Relaxed structures from a DFT study of the aqueous cleavage of the Si-Cl bond of Si(OSiH3)3-Cl (a cluster model of SiO2 with leftover Cl) by acid hydrolysis with H3O⁺; 3 further explicit waters

They can include metastable forms and fragments. Learned potentials proposed many of the starting structures.

The reactants' complex (1 Cl, 18 H, 7 O and 4 Si atoms, charge +1, singlet), relaxed in B3LYP-D4 in a continuum of water:
30
pbc="F F F"
Si 1.337 1.288 2.731
O 0.673 1.131 1.203
Si 1.067 0.881 -0.344
O -0.208 1.175 -1.29
Si -1.189 2.417 -1.835
O 1.564 -0.642 -0.546
Si 2.332 -1.651 -1.637
Cl 2.599 2.162 -0.862
O -1.357 -1.489 -1.908
O -2.283 0.88 1.225
O 0.323 -2.15 1.696
O -1.934 -1.591 0.598
H 1.866 2.661 2.874
H 2.422 0.295 2.887
H 0.241 1.04 3.689
H -2.482 1.803 -2.198
H -0.546 3.033 -3.016
H -1.35 3.414 -0.755
H 1.871 -1.323 -3.004
H 1.96 -3.031 -1.263
H 3.792 -1.446 -1.518
H -2.117 -1.526 -2.509
H -1 -0.587 -1.995
H -1.751 -1.582 -0.41
H -1.371 1.18 1.392
H -2.763 1.038 2.053
H -2.123 -0.622 0.874
H 0.524 -3.097 1.769
H 0.958 -1.8 1.045
H -1.058 -1.863 1.055

The products' complex (1 Cl, 18 H, 7 O and 4 Si atoms, charge +1, singlet), relaxed in B3LYP-D4 in a continuum of water:
30
pbc="F F F"
Si 1.443 -0.505 2.46
O 0.746 -0.979 1.037
Si 0.565 -0.801 -0.548
O 1.713 -1.509 -1.418
Si 3.044 -2.474 -1.611
O 0.58 0.804 -0.917
Si 1.587 1.764 -1.866
Cl -3.75 1.701 -1.459
O -3.137 -0.659 0.264
O -0.913 -1.433 -0.889
O -1.399 2.196 0.266
O -2.3 0.79 2.281
H 2.328 -1.591 2.936
H 2.217 0.738 2.241
H 0.358 -0.265 3.439
H 3.631 -2.762 -0.282
H 2.625 -3.73 -2.272
H 4.014 -1.746 -2.457
H 2.979 1.612 -1.39
H 1.106 3.148 -1.685
H 1.47 1.337 -3.277
H -3.445 0.096 -0.351
H -2.993 1.227 2.805
H -2.29 -1.025 -0.153
H -2.199 2.099 -0.37
H -1.14 -1.637 -1.812
H -1.661 1.719 1.122
H -0.64 1.691 -0.147
H -2.861 -0.211 1.129
H -1.682 0.404 2.926

An intermediate (1 Cl, 18 H, 7 O and 4 Si atoms, charge +1, singlet), relaxed in B3LYP-D4 in a continuum of water:
30
pbc="F F F"
Si -1.348 2.797 2.852
O -1.016 2.097 1.391
Si -0.505 0.734 0.673
O -1.476 -0.445 0.124
Si -1.985 -1.992 0.399
O 1.104 0.624 0.287
Si 2.516 0.85 1.162
Cl -0.182 -0.327 2.693
O 1.551 -3.211 -1.396
O 1.464 -0.761 -2.004
O -0.853 1.601 -1
O -0.782 -0.055 -3.106
H -0.126 2.879 3.683
H -2.404 2.044 3.563
H -1.832 4.164 2.549
H -0.825 -2.895 0.589
H -2.734 -2.4 -0.812
H -2.875 -2.049 1.579
H 2.966 -0.429 1.748
H 3.513 1.327 0.178
H 2.294 1.869 2.208
H 1.059 -3.398 -0.578
H 2.46 -3.505 -1.22
H 1.496 -1.769 -1.74
H 0.618 -0.581 -2.531
H 1.38 -0.226 -1.165
H -0.356 2.414 -1.194
H -0.858 1.036 -1.824
H -0.765 0.319 -4.003
H -1.5 -0.711 -3.103
